Relaxed surfaces of Hf5B8In2 (P-6m2)

Miller indices refer to the conventional cell with roughly a = 3.2 Å, c = 21.6 Å. A slab's termination, or an adsorbate's site, needn't be the most stable one. Unless it was free, the lattice is the bulk crystal's, which may come from another functional.

A (0001) slab (8 B, 5 Hf and 2 In atoms), relaxed in r2SCAN:
15
Lattice="3.1613 0 0 -1.5806 2.7378 0 0 0 33.767" pbc="T T F"
In 0 1.825 7.478
Hf 0 0 10.009
B 1.581 0.913 11.674
B 0 1.825 11.679
Hf 0 0 13.413
B 1.581 0.913 15.149
B 0 1.825 15.15
Hf 0 0 16.884
B 1.581 0.913 18.618
B 0 1.825 18.617
Hf 0 0 20.354
B 1.581 0.913 22.093
B 0 1.825 22.088
Hf 0 0 23.758
In 0 1.825 26.289

A (11-20) slab (56 B, 35 Hf and 14 In atoms), relaxed in r2SCAN:
105
Lattice="5.4755 0 0 0 21.6143 0 0 0 24.4838" pbc="T T F"
In 4.474 9.336 7.259
In 4.474 12.278 7.259
Hf 2.776 6.586 7.373
Hf 2.776 15.029 7.373
Hf 2.748 0 7.473
Hf 2.753 3.398 7.484
B 4.593 5.14 7.548
B 0.901 5.156 7.535
B 0.901 16.458 7.535
B 4.593 16.474 7.548
Hf 2.753 18.217 7.484
B 0.875 1.723 7.592
B 4.614 1.718 7.592
B 0.875 19.892 7.592
B 4.614 19.896 7.592
In 1.764 9.335 8.762
In 1.764 12.279 8.762
Hf 5.471 6.843 9
Hf 5.471 14.771 9
Hf 0.006 0 9.081
B 1.839 1.707 9.084
B 3.649 1.708 9.087
Hf 0.007 3.457 9.068
B 1.835 5.15 9.072
B 3.651 5.159 9.082
B 1.835 16.464 9.072
B 3.651 16.455 9.082
Hf 0.007 18.158 9.068
B 1.839 19.907 9.084
B 3.649 19.907 9.087
Hf 2.737 6.876 10.624
In 4.564 9.387 10.567
In 4.564 12.228 10.567
Hf 2.737 14.738 10.624
Hf 2.743 0 10.678
B 0.923 1.728 10.673
B 4.563 1.727 10.673
Hf 2.741 3.469 10.682
B 0.915 5.225 10.657
B 4.564 5.214 10.66
B 0.915 16.39 10.657
B 4.564 16.4 10.66
Hf 2.741 18.145 10.682
B 0.923 19.886 10.673
B 4.563 19.888 10.673
Hf 0.005 0 12.242
B 1.825 1.727 12.242
B 3.661 1.727 12.242
Hf 0.004 3.486 12.242
B 1.825 5.22 12.242
B 3.654 5.231 12.242
Hf 0.004 6.905 12.242
In 1.827 9.39 12.242
In 1.827 12.224 12.242
Hf 0.004 14.709 12.242
B 1.825 16.394 12.242
B 3.654 16.383 12.242
Hf 0.004 18.128 12.242
B 1.825 19.887 12.242
B 3.661 19.887 12.242
Hf 2.743 0 13.806
B 0.923 1.728 13.811
B 4.563 1.727 13.811
Hf 2.741 3.469 13.802
B 0.915 5.225 13.827
B 4.564 5.214 13.824
B 0.915 16.39 13.827
B 4.564 16.4 13.824
Hf 2.741 18.145 13.802
B 0.923 19.886 13.811
B 4.563 19.888 13.811
Hf 2.737 6.876 13.859
In 4.564 9.387 13.917
In 4.564 12.228 13.917
Hf 2.737 14.738 13.859
Hf 0.006 0 15.403
B 1.839 1.707 15.4
B 3.649 1.708 15.397
Hf 0.007 3.457 15.416
B 1.835 5.15 15.412
B 3.651 5.159 15.401
B 1.835 16.464 15.412
B 3.651 16.455 15.401
Hf 0.007 18.158 15.416
B 1.839 19.907 15.4
B 3.649 19.907 15.397
Hf 5.471 6.843 15.484
Hf 5.471 14.771 15.484
In 1.764 9.335 15.722
In 1.764 12.279 15.722
B 0.875 1.723 16.892
B 4.614 1.718 16.892
B 4.593 5.14 16.936
B 0.901 5.156 16.949
B 0.901 16.458 16.949
B 4.593 16.474 16.936
B 0.875 19.892 16.892
B 4.614 19.896 16.892
Hf 2.748 0 17.011
Hf 2.753 3.398 17
Hf 2.753 18.217 17
Hf 2.776 6.586 17.111
Hf 2.776 15.029 17.111
In 4.474 9.336 17.225
In 4.474 12.278 17.225

A (10-14) slab (40 B, 25 Hf and 10 In atoms), relaxed in r2SCAN with the first 29 atoms held:
75
Lattice="3.1613 0 0 0 24.2302 0 0 0 28.3132" pbc="T T F"
B 0 18.56 11.745
In 0 6.721 11.885
B 1.581 1.752 12.437
Hf 0 3.668 12.384
B 1.581 14.229 12.62
Hf 0 16.186 12.589
B 1.581 18.146 12.558
In 0 9.261 13.172
B 0 1.35 13.256
B 0 21.652 13.312
Hf 1.581 23.613 13.282
B 0 13.806 13.429
Hf 1.581 11.901 13.487
B 1.581 21.241 14.127
B 1.581 17.322 14.187
Hf 0 19.281 14.157
In 1.581 5.483 14.327
Hf 1.581 2.43 14.827
B 0 0.515 14.879
Hf 1.581 14.949 15.031
B 0 16.908 15.001
B 0 12.992 15.062
In 1.581 8.023 15.614
B 1.581 0.113 15.698
Hf 0 22.375 15.724
B 1.581 20.414 15.754
Hf 0 10.664 15.929
B 1.581 12.569 15.871
B 0 20.004 16.569
Hf 0 5.879 7.413
B 1.581 4.213 7.662
B 0 3.725 8.328
Hf 1.581 1.777 8.431
B 0 24.186 8.55
In 1.581 8 9.051
B 1.581 23.688 9.189
Hf 0 21.715 9.299
B 1.581 19.903 9.433
Hf 1.581 4.91 9.95
B 0 2.959 9.987
B 0 19.393 10.065
Hf 1.581 17.432 10.175
B 0 15.57 10.268
In 1.581 10.559 10.47
B 1.581 2.557 10.796
Hf 0 0.603 10.889
B 1.581 15.071 10.899
B 1.581 22.865 10.865
Hf 0 13.216 11.053
B 0 22.45 11.672
Hf 1.581 20.51 11.764
B 0 16.104 16.644
Hf 1.581 18.046 16.551
In 0 4.23 16.778
Hf 0 1.119 17.342
Hf 0 13.716 17.429
B 1.581 15.685 17.45
B 1.581 23.469 17.415
B 1.581 11.771 17.526
B 0 22.953 18.045
Hf 1.581 21.118 18.142
In 0 6.779 18.208
B 0 11.339 18.326
B 0 19.156 18.251
Hf 1.581 9.413 18.364
B 1.581 18.645 18.882
Hf 0 16.829 19.018
B 1.581 14.853 19.134
In 1.581 3.053 19.366
B 0 14.348 19.768
Hf 1.581 12.524 19.893
B 0 10.555 19.983
B 1.581 10.04 20.64
In 1.581 5.65 20.764
Hf 0 8.372 20.943

A (11-22) slab (56 B, 35 Hf and 14 In atoms), relaxed in r2SCAN with the first 39 atoms held:
105
Lattice="5.4755 0 0 0 21.8443 0 0 0 26.377" pbc="T T F"
Hf 0 17.497 11.122
In 4.563 8.598 11.418
B 1.825 19.214 11.374
B 3.65 19.213 11.373
Hf 0 20.929 11.625
In 4.563 11.416 11.831
B 1.825 0.8 11.875
B 3.65 0.802 11.876
Hf 0 2.517 12.127
Hf 2.738 13.887 12.192
B 1.825 4.231 12.377
B 3.65 4.243 12.379
B 0.913 15.543 12.434
B 4.563 15.554 12.436
Hf 0 5.898 12.621
Hf 2.738 17.268 12.686
B 0.913 18.984 12.937
B 4.563 18.986 12.938
In 1.825 8.37 12.982
Hf 2.738 20.701 13.189
B 0.913 0.573 13.44
B 4.563 0.571 13.439
In 1.825 11.187 13.395
Hf 2.738 2.289 13.691
Hf 0 13.658 13.756
B 0.913 4.014 13.943
B 4.563 4.002 13.941
B 1.825 15.326 14
B 3.65 15.314 13.998
Hf 2.738 5.67 14.185
Hf 0 17.039 14.25
In 4.563 8.141 14.546
B 1.825 18.757 14.502
B 3.65 18.755 14.501
Hf 0 20.472 14.753
B 1.825 0.342 15.003
B 3.65 0.344 15.004
In 4.563 10.958 14.959
Hf 0 2.06 15.255
Hf 5.449 14.934 7.441
B 1.845 16.284 7.781
B 3.628 16.298 7.788
Hf 0 18.049 7.985
In 4.974 9.307 8.335
B 1.867 19.685 8.328
B 3.607 19.683 8.325
In 4.463 12.107 8.367
Hf 0.003 21.404 8.463
B 3.605 1.248 8.83
B 1.87 1.252 8.829
Hf 0.004 2.949 8.969
Hf 2.729 14.445 9.028
B 1.846 4.668 9.296
B 3.639 4.671 9.295
Hf 0.004 6.161 9.333
B 0.905 16.085 9.308
B 4.561 16.091 9.313
Hf 2.733 17.755 9.535
In 2.07 8.699 9.642
In 1.726 11.651 9.85
B 0.904 19.479 9.81
B 4.569 19.48 9.81
Hf 2.738 21.169 10.048
B 0.904 1.019 10.302
B 4.572 1.018 10.3
Hf 2.738 2.756 10.536
Hf 0.012 14.159 10.59
B 0.906 4.447 10.81
B 4.571 4.433 10.807
B 1.823 15.794 10.872
B 3.649 15.786 10.87
Hf 2.741 6.099 11.008
Hf 2.741 13.458 15.369
B 1.823 3.763 15.505
B 3.649 3.771 15.507
B 0.906 15.11 15.567
B 4.571 15.124 15.57
Hf 0.012 5.398 15.787
Hf 2.738 16.801 15.841
B 0.904 18.538 16.075
B 4.572 18.539 16.077
Hf 2.738 20.232 16.329
In 1.726 7.906 16.527
B 0.904 0.078 16.567
B 4.569 0.077 16.567
In 2.07 10.857 16.735
Hf 2.733 1.802 16.842
Hf 0.004 13.396 17.044
B 0.905 3.472 17.069
B 4.561 3.466 17.064
B 1.846 14.889 17.081
B 3.639 14.885 17.082
Hf 2.729 5.112 17.349
Hf 0.004 16.608 17.408
B 1.87 18.304 17.548
B 3.605 18.309 17.547
Hf 0.003 19.997 17.914
In 4.463 7.45 18.01
In 4.974 10.249 18.042
B 1.867 21.716 18.049
B 3.607 21.718 18.052
Hf 0 1.508 18.392
B 1.845 3.273 18.596
B 3.628 3.259 18.589
Hf 5.449 4.623 18.936

A (11-21) slab (56 B, 35 Hf and 14 In atoms), relaxed in r2SCAN with the first 41 atoms held:
105
Lattice="5.4755 0 0 2.7378 21.672 0 0 0 25.8529" pbc="T T F"
Hf 5.476 17.866 10.902
B 3.65 19.596 11.029
B 7.301 19.598 11.029
Hf 5.476 21.326 11.155
B 0.913 1.385 11.282
B 4.563 1.383 11.281
Hf 2.738 3.114 11.408
B 4.563 4.841 11.534
B 0.913 4.853 11.535
Hf 2.738 6.522 11.657
In 4.563 9.013 11.839
In 4.563 11.852 12.047
Hf 2.738 14.343 12.229
B 4.563 16.024 12.352
B 6.388 16.012 12.351
Hf 2.738 17.751 12.479
B 4.563 19.482 12.605
B 6.388 19.481 12.605
Hf 2.738 21.211 12.732
B 1.825 1.267 12.858
B 3.65 1.269 12.858
Hf 5.476 2.999 12.985
B 1.825 4.726 13.111
B 3.65 4.737 13.112
Hf 5.476 6.406 13.234
In 1.825 8.897 13.416
In 1.825 11.737 13.624
Hf 5.476 14.228 13.806
B 3.65 15.897 13.928
B 7.301 15.909 13.929
Hf 5.476 17.636 14.055
B 3.65 19.365 14.181
B 7.301 19.367 14.182
Hf 5.476 21.096 14.308
B 0.913 1.154 14.434
B 4.563 1.152 14.434
Hf 2.738 2.883 14.561
B 0.913 4.622 14.688
B 4.563 4.611 14.687
Hf 2.738 6.291 14.81
In 4.563 8.782 14.992
Hf 5.448 15.016 7.432
B 3.631 16.408 7.67
B 7.323 16.389 7.662
Hf 5.477 18.175 7.737
B 3.608 19.839 7.955
B 7.343 19.839 7.955
Hf 5.479 21.561 7.967
B 0.869 1.607 8.21
B 4.609 1.603 8.21
Hf 2.749 3.287 8.23
B 0.898 5.048 8.42
B 4.591 5.032 8.429
Hf 2.77 6.48 8.373
In 4.489 9.246 8.515
In 4.577 12.171 8.622
Hf 2.741 14.648 9.04
B 4.565 16.321 9.204
B 6.384 16.313 9.199
Hf 2.735 17.999 9.299
B 4.57 19.742 9.449
B 6.381 19.741 9.45
Hf 2.738 21.444 9.565
B 1.834 1.478 9.696
B 3.644 1.477 9.699
Hf 5.478 3.227 9.81
B 1.832 4.915 9.951
B 3.648 4.923 9.962
Hf 5.466 6.608 10.025
In 1.783 9.062 10
In 1.791 11.955 10.221
Hf 5.489 14.483 10.615
B 3.65 16.135 10.776
B 7.301 16.144 10.775
In 4.644 11.706 15.258
Hf 2.736 14.148 15.436
B 4.57 15.825 15.512
B 6.381 15.81 15.509
Hf 2.737 17.515 15.659
B 4.572 19.266 15.768
B 6.381 19.266 15.766
Hf 2.738 20.971 15.897
B 1.834 1.007 16.015
B 3.643 1.008 16.013
Hf 5.476 2.749 16.156
B 1.83 4.441 16.263
B 3.644 4.452 16.257
Hf 5.471 6.103 16.443
In 1.684 8.612 16.974
In 2.078 11.582 16.962
B 3.638 15.693 17.037
B 7.322 15.698 17.036
Hf 5.484 14.217 17.118
Hf 5.481 17.444 17.237
B 3.607 19.143 17.253
B 7.346 19.141 17.253
B 0.868 0.913 17.504
B 4.608 0.908 17.503
Hf 5.479 20.857 17.495
Hf 2.744 2.581 17.731
B 0.889 4.327 17.798
B 4.584 4.32 17.787
Hf 2.749 5.736 18.065
In 4.975 11.112 18.315
In 4.385 8.299 18.372

A (11-21) slab (56 B, 35 Hf and 14 In atoms), relaxed in r2SCAN:
105
Lattice="5.4755 0 0 2.7378 21.672 0 0 0 25.8274" pbc="T T F"
In 7.023 12.575 7.376
Hf 5.469 15.134 7.457
B 3.638 16.532 7.782
B 7.335 16.522 7.776
Hf 5.495 18.275 7.875
B 3.623 19.919 8.132
B 7.358 19.919 8.131
Hf 5.492 21.638 8.167
B 0.884 1.668 8.436
B 4.621 1.665 8.436
Hf 2.76 3.335 8.476
Hf 2.773 6.511 8.635
In 4.405 12.169 8.563
B 0.908 5.079 8.682
B 4.601 5.067 8.691
In 4.451 9.218 8.715
Hf 2.763 14.714 9.1
B 4.582 16.38 9.305
B 6.397 16.372 9.301
Hf 2.75 18.064 9.449
B 4.585 19.8 9.622
B 6.395 19.799 9.623
Hf 2.752 21.495 9.767
B 1.847 1.519 9.923
B 3.658 1.52 9.925
Hf 5.49 3.26 10.061
B 1.843 4.941 10.215
B 3.659 4.95 10.224
In 1.765 9.077 10.247
Hf 5.482 6.626 10.291
In 1.859 11.955 10.467
Hf 5.496 14.498 10.674
B 3.668 16.158 10.874
B 7.309 16.165 10.871
Hf 5.49 17.901 11.052
B 3.67 19.634 11.199
B 7.309 19.636 11.199
Hf 5.49 21.352 11.357
B 0.932 1.398 11.506
B 4.572 1.397 11.505
Hf 2.751 3.129 11.67
B 0.925 4.877 11.8
B 4.574 4.868 11.802
Hf 2.75 6.518 11.914
In 4.568 9.032 12.039
In 4.58 11.867 12.121
Hf 2.756 14.334 12.298
B 4.574 16.014 12.448
B 6.402 16.003 12.446
Hf 2.751 17.742 12.604
B 4.571 19.493 12.76
B 6.408 19.493 12.761
Hf 2.751 21.211 12.914
B 1.833 1.256 13.067
B 3.671 1.256 13.067
Hf 5.489 3.008 13.224
B 1.836 4.736 13.38
B 3.664 4.747 13.382
Hf 5.494 6.416 13.529
In 1.843 8.883 13.706
In 1.831 11.717 13.789
Hf 5.488 14.232 13.913
B 3.663 15.873 14.028
B 7.312 15.882 14.026
Hf 5.488 17.621 14.157
B 3.67 19.352 14.322
B 7.31 19.353 14.322
Hf 5.49 21.07 14.47
B 0.932 1.115 14.628
B 4.572 1.113 14.628
Hf 2.752 2.849 14.775
B 0.931 4.592 14.954
B 4.572 4.584 14.956
Hf 2.758 6.251 15.154
In 4.597 8.795 15.36
Hf 2.744 14.124 15.536
In 4.503 11.673 15.58
B 4.581 15.809 15.612
B 6.397 15.8 15.603
Hf 2.753 17.49 15.766
B 4.585 19.23 15.905
B 6.395 19.23 15.902
Hf 2.752 20.927 16.061
B 1.847 0.95 16.205
B 3.657 0.95 16.204
Hf 5.488 2.685 16.378
B 1.844 4.37 16.522
B 3.659 4.378 16.526
Hf 5.501 6.036 16.727
In 1.713 11.532 17.113
B 3.646 15.67 17.145
B 7.339 15.683 17.136
Hf 5.511 14.238 17.193
In 1.668 8.581 17.265
Hf 5.497 17.414 17.352
B 3.622 19.082 17.392
B 7.359 19.085 17.391
B 0.885 0.831 17.695
B 4.621 0.83 17.696
Hf 5.492 20.784 17.661
Hf 2.757 2.474 17.952
B 0.9 4.218 18.046
B 4.597 4.227 18.051
Hf 2.731 5.616 18.371
In 4.286 8.175 18.452

A (10-13) slab (40 B, 25 Hf and 10 In atoms), relaxed in r2SCAN with the first 39 atoms held:
75
Lattice="3.1613 0 0 1.5806 23.1222 0 0 0 30.3273" pbc="T T F"
B 1.581 22.151 12.24
B 3.161 14.684 12.332
Hf 3.161 4.492 12.364
Hf 3.161 20.205 12.477
B 1.581 2.593 12.618
In 3.161 10.137 12.556
Hf 1.581 12.795 12.59
B 1.581 18.261 12.715
B 3.161 2.279 13.476
B 3.161 17.935 13.567
Hf 1.581 0.325 13.709
Hf 1.581 15.99 13.804
B 1.581 21.501 13.946
B 3.161 14.046 14.042
In 1.581 6.502 14.104
B 3.161 21.178 14.8
Hf 1.581 3.519 14.923
B 1.581 13.711 14.891
Hf 1.581 19.232 15.036
In 1.581 9.164 15.116
Hf 3.161 11.823 15.15
B 3.161 1.62 15.178
B 3.161 17.288 15.274
B 1.581 1.307 16.035
B 1.581 16.962 16.126
Hf 1.581 22.475 16.269
Hf 3.161 15.017 16.363
B 3.161 20.528 16.505
B 1.581 13.074 16.601
In 3.161 5.53 16.663
B 1.581 20.206 17.359
Hf 3.161 2.547 17.482
B 3.161 12.739 17.45
Hf 3.161 18.26 17.596
B 1.581 0.648 17.737
In 3.161 8.192 17.675
Hf 1.581 10.851 17.709
B 1.581 16.316 17.833
B 3.161 0.334 18.594
B 1.581 4.323 7.811
B 3.162 4.147 8.281
Hf 1.581 2.121 8.623
B 3.161 0.342 8.954
B 3.161 23.065 9.643
Hf 1.581 5.412 9.805
Hf 1.581 21.126 9.933
B 3.161 3.518 10.054
B 3.161 19.334 10.246
B 1.581 3.21 10.907
B 1.581 18.888 10.939
Hf 3.161 1.287 11.195
In 3.162 7.585 11.276
Hf 3.161 16.936 11.279
B 3.161 22.447 11.383
B 1.58 15.086 11.593
B 3.161 16 18.694
Hf 3.161 21.469 18.794
Hf 1.581 14.042 18.88
B 1.58 19.561 19.131
B 3.161 12.122 19.18
In 1.581 4.553 19.277
B 3.161 19.125 19.828
Hf 1.58 1.603 20.002
B 1.581 11.773 20.021
Hf 1.58 17.305 20.137
Hf 3.161 9.869 20.252
In 1.58 7.239 20.382
B 3.161 15.353 20.459
B 1.58 14.916 21.14
Hf 3.161 13.115 21.458
B 1.58 11.159 21.755
In 3.161 3.529 21.927
B 3.161 10.708 22.455
Hf 1.58 9.066 22.921
In 3.16 6.306 23.014

A (11-23) slab (56 B, 35 Hf and 14 In atoms), relaxed in r2SCAN with the first 43 atoms held:
105
Lattice="5.4755 0 0 2.7378 22.1284 0 0 0 27.2147" pbc="T T F"
B 1.825 3.725 11.634
B 3.65 3.736 11.636
In 4.563 10.931 11.597
B 3.65 18.74 11.692
B 7.301 18.742 11.692
Hf 5.476 5.371 11.995
Hf 2.738 13.37 12.132
Hf 5.476 20.435 12.063
B 0.913 0.001 12.435
B 4.563 -0.001 12.435
In 1.825 7.811 12.53
B 4.563 15.016 12.493
B 6.388 15.005 12.49
Hf 2.738 1.695 12.807
Hf 2.738 16.708 12.864
In 1.825 10.592 13.14
B 0.913 3.398 13.18
B 4.563 3.386 13.178
B 4.563 18.403 13.236
B 6.388 18.401 13.236
Hf 2.738 5.032 13.539
Hf 2.738 20.096 13.607
Hf 5.476 13.031 13.676
B 1.825 14.677 14.037
B 3.65 14.666 14.034
B 4.563 21.789 13.979
B 6.388 21.791 13.979
In 4.563 7.472 14.074
Hf 5.476 1.356 14.351
Hf 5.476 16.369 14.408
B 1.825 3.048 14.722
B 3.65 3.059 14.724
In 4.563 10.253 14.684
B 3.65 18.063 14.779
B 7.301 18.065 14.78
Hf 5.476 4.694 15.083
Hf 2.738 12.693 15.22
Hf 5.476 19.757 15.151
B 3.65 21.452 15.523
B 7.301 21.45 15.523
In 1.825 7.133 15.618
B 4.563 14.339 15.581
B 6.388 14.327 15.578
Hf 5.435 14.756 7.481
B 3.627 16.108 7.91
B 7.311 16.089 7.914
Hf 5.472 17.842 8.231
In 4.473 11.868 8.389
B 3.606 19.437 8.685
B 7.339 19.44 8.687
Hf 5.478 21.149 8.948
Hf 2.726 14.195 9.023
B 0.867 0.675 9.432
B 4.608 0.678 9.432
B 4.558 15.803 9.426
B 6.375 15.789 9.421
In 2.08 8.549 9.457
In 1.717 11.381 9.641
Hf 2.74 2.366 9.7
Hf 2.73 17.437 9.757
B 0.891 4.066 10.153
B 4.593 4.065 10.155
B 4.568 19.128 10.153
B 6.378 19.127 10.154
Hf 2.742 5.542 10.288
Hf 2.737 20.796 10.509
Hf 5.489 13.778 10.551
In 4.708 8.104 10.846
B 1.834 0.337 10.882
B 3.642 0.337 10.884
B 3.648 15.378 10.953
B 7.298 15.383 10.958
Hf 5.475 2.056 11.242
Hf 5.473 17.068 11.344
Hf 2.735 0.996 15.871
Hf 2.737 16.008 15.973
B 0.91 2.686 16.262
B 4.56 2.681 16.257
B 4.572 17.727 16.333
B 6.379 17.726 16.331
In 1.97 9.96 16.369
Hf 2.751 4.286 16.664
Hf 2.737 19.396 16.706
Hf 5.48 12.521 16.927
B 1.856 13.998 17.06
B 3.628 13.998 17.062
B 4.568 21.064 17.062
B 6.378 21.065 17.061
Hf 5.468 0.626 17.458
Hf 5.478 15.698 17.515
In 4.454 6.682 17.574
B 1.821 2.261 17.789
B 3.637 2.275 17.794
In 4.818 9.515 17.758
B 3.604 17.389 17.782
B 7.346 17.385 17.782
Hf 5.464 3.868 18.192
Hf 5.478 19.043 18.267
B 3.606 20.755 18.53
B 7.339 20.753 18.528
In 1.735 6.195 18.826
Hf 2.734 0.222 18.984
B 0.889 1.956 19.305
B 4.573 1.974 19.3
Hf 2.697 3.308 19.734

A (11-22) slab (56 B, 35 Hf and 14 In atoms), relaxed in r2SCAN with the first 41 atoms held:
105
Lattice="5.4755 0 0 0 21.8443 0 0 0 27.1" pbc="T T F"
Hf 2.738 6.127 11.418
Hf 0 17.497 11.484
B 1.825 19.214 11.735
B 3.65 19.213 11.735
In 4.563 8.598 11.78
Hf 0 20.929 11.986
B 1.825 0.8 12.237
B 3.65 0.802 12.237
In 4.563 11.416 12.192
Hf 0 2.517 12.488
Hf 2.738 13.887 12.553
B 1.825 4.231 12.739
B 3.65 4.243 12.74
B 0.913 15.543 12.796
B 4.563 15.554 12.797
Hf 0 5.898 12.982
Hf 2.738 17.268 13.048
In 1.825 8.37 13.344
B 0.913 18.984 13.299
B 4.563 18.986 13.299
Hf 2.738 20.701 13.55
B 0.913 0.573 13.801
B 4.563 0.571 13.801
In 1.825 11.187 13.756
Hf 2.738 2.289 14.052
Hf 0 13.658 14.117
B 0.913 4.014 14.304
B 4.563 4.002 14.303
B 1.825 15.326 14.361
B 3.65 15.314 14.36
Hf 2.738 5.67 14.546
Hf 0 17.039 14.612
In 4.563 8.141 14.908
B 1.825 18.757 14.863
B 3.65 18.755 14.863
Hf 0 20.472 15.114
In 4.563 10.958 15.32
B 1.825 0.342 15.365
B 3.65 0.344 15.365
Hf 0 2.06 15.616
Hf 2.738 13.43 15.681
In 1.51 12.315 7.615
Hf 0.001 14.967 7.746
B 3.626 16.334 8.145
B 1.846 16.34 8.151
Hf 0.006 18.076 8.341
B 1.867 19.699 8.688
B 3.61 19.697 8.688
In 4.424 12.012 8.803
Hf 0.004 21.412 8.826
B 1.871 1.258 9.192
B 3.608 1.26 9.192
Hf 0.01 2.941 9.338
Hf 2.733 14.47 9.357
B 1.858 4.674 9.676
B 3.633 4.689 9.669
Hf 0.032 6.127 9.738
B 0.905 16.094 9.663
B 4.567 16.104 9.662
Hf 2.738 17.773 9.899
In 1.776 8.765 10.067
B 0.906 19.486 10.175
B 4.572 19.486 10.173
Hf 2.738 21.173 10.413
In 1.841 11.613 10.562
B 0.906 1.02 10.667
B 4.572 1.019 10.665
Hf 2.741 2.757 10.903
Hf 0.008 14.157 10.924
B 0.913 4.437 11.184
B 4.57 4.432 11.175
B 1.823 15.797 11.225
B 3.653 15.79 11.224
B 1.823 3.76 15.875
B 3.653 3.767 15.876
B 0.913 15.12 15.916
B 4.57 15.125 15.925
Hf 0.008 5.4 16.176
Hf 2.741 16.8 16.197
B 0.906 18.537 16.433
B 4.572 18.538 16.435
In 1.841 7.944 16.538
Hf 2.738 20.228 16.687
B 0.906 0.071 16.925
B 4.572 0.071 16.927
In 1.776 10.792 17.033
Hf 2.738 1.784 17.201
B 0.905 3.463 17.437
B 4.567 3.453 17.438
Hf 0.032 13.43 17.362
B 1.858 14.883 17.424
B 3.633 14.868 17.431
Hf 2.733 5.087 17.743
Hf 0.01 16.616 17.762
B 1.871 18.299 17.908
B 3.608 18.297 17.908
In 4.424 7.545 18.297
Hf 0.004 19.989 18.274
B 1.867 21.702 18.412
B 3.61 21.704 18.412
Hf 0.006 1.48 18.759
B 1.846 3.217 18.949
B 3.626 3.223 18.955
Hf 0.001 4.59 19.354
In 1.51 7.242 19.485

A (11-23) slab (56 B, 35 Hf and 14 In atoms), relaxed in r2SCAN:
105
Lattice="5.4755 0 0 2.7378 22.1284 0 0 0 25.8646" pbc="T T F"
Hf 5.491 3.453 7.743
In 4.284 12.632 7.684
B 3.657 5.022 8.049
B 1.849 5.008 8.054
Hf 2.727 15.144 8.133
B 3.533 20.29 8.135
B 7.438 20.292 8.132
Hf 5.506 6.514 8.223
Hf 5.487 21.95 8.389
In 1.739 9.147 8.586
B 4.592 16.488 8.651
B 6.374 16.492 8.657
In 1.666 12.079 8.799
B 0.901 1.5 8.853
B 4.599 1.499 8.85
Hf 2.755 18.169 8.975
Hf 2.75 3.087 9.191
B 4.599 19.867 9.397
B 6.375 19.87 9.398
B 4.584 4.745 9.582
B 0.916 4.754 9.591
Hf 5.494 14.507 9.683
Hf 2.748 6.381 9.806
Hf 2.748 21.606 9.913
In 4.514 8.809 10.114
B 3.66 16.098 10.142
B 7.311 16.106 10.147
B 1.836 1.08 10.327
B 3.662 1.081 10.328
Hf 5.485 17.78 10.513
In 4.62 11.608 10.688
Hf 5.487 2.767 10.77
B 3.656 19.48 10.961
B 7.317 19.48 10.959
B 1.838 4.447 11.128
B 3.659 4.456 11.128
Hf 2.756 14.066 11.233
Hf 5.487 21.159 11.403
Hf 5.489 6.068 11.456
B 4.569 15.685 11.656
B 6.403 15.675 11.657
B 0.932 0.71 11.873
B 4.566 0.709 11.873
In 1.849 8.501 11.884
Hf 2.749 17.393 12.065
Hf 2.749 2.411 12.283
In 1.853 11.277 12.327
B 4.575 19.088 12.474
B 6.398 19.086 12.473
B 0.924 4.12 12.68
B 4.572 4.108 12.677
Hf 5.489 13.685 12.829
Hf 2.749 20.773 12.932
Hf 2.752 5.733 13.036
B 3.661 15.299 13.184
B 7.31 15.31 13.188
B 1.838 0.331 13.391
B 3.66 0.333 13.391
In 4.591 8.142 13.538
Hf 5.486 17.008 13.582
Hf 5.487 2.026 13.8
In 4.587 10.918 13.981
B 3.67 18.709 13.991
B 7.304 18.71 13.991
B 1.831 3.734 14.209
B 3.666 3.743 14.208
Hf 2.751 13.35 14.408
Hf 5.487 20.388 14.461
Hf 5.494 5.353 14.631
B 4.576 14.972 14.736
B 6.397 14.962 14.736
B 3.656 22.067 14.904
B 7.317 22.067 14.905
Hf 2.749 16.652 15.094
In 1.883 7.811 15.177
Hf 2.747 1.638 15.352
B 4.574 18.338 15.538
B 6.399 18.337 15.537
B 0.922 3.32 15.722
B 4.573 3.313 15.717
In 1.776 10.61 15.75
Hf 2.748 19.941 15.952
Hf 5.486 13.037 16.058
Hf 2.756 4.911 16.181
B 1.847 14.674 16.282
B 3.653 14.665 16.274
B 4.599 21.68 16.468
B 6.375 21.677 16.466
Hf 5.488 16.332 16.673
Hf 5.492 1.25 16.89
B 3.639 17.919 17.012
B 7.336 17.919 17.014
In 4.404 7.34 17.066
B 1.854 2.931 17.213
B 3.637 2.926 17.208
In 4.477 10.272 17.279
Hf 5.487 19.597 17.475
Hf 2.768 12.904 17.641
Hf 5.465 4.274 17.732
B 3.533 21.257 17.73
B 7.438 21.255 17.732
B 4.587 14.411 17.811
B 6.395 14.396 17.816
Hf 2.753 15.966 18.122
In 1.547 6.787 18.18
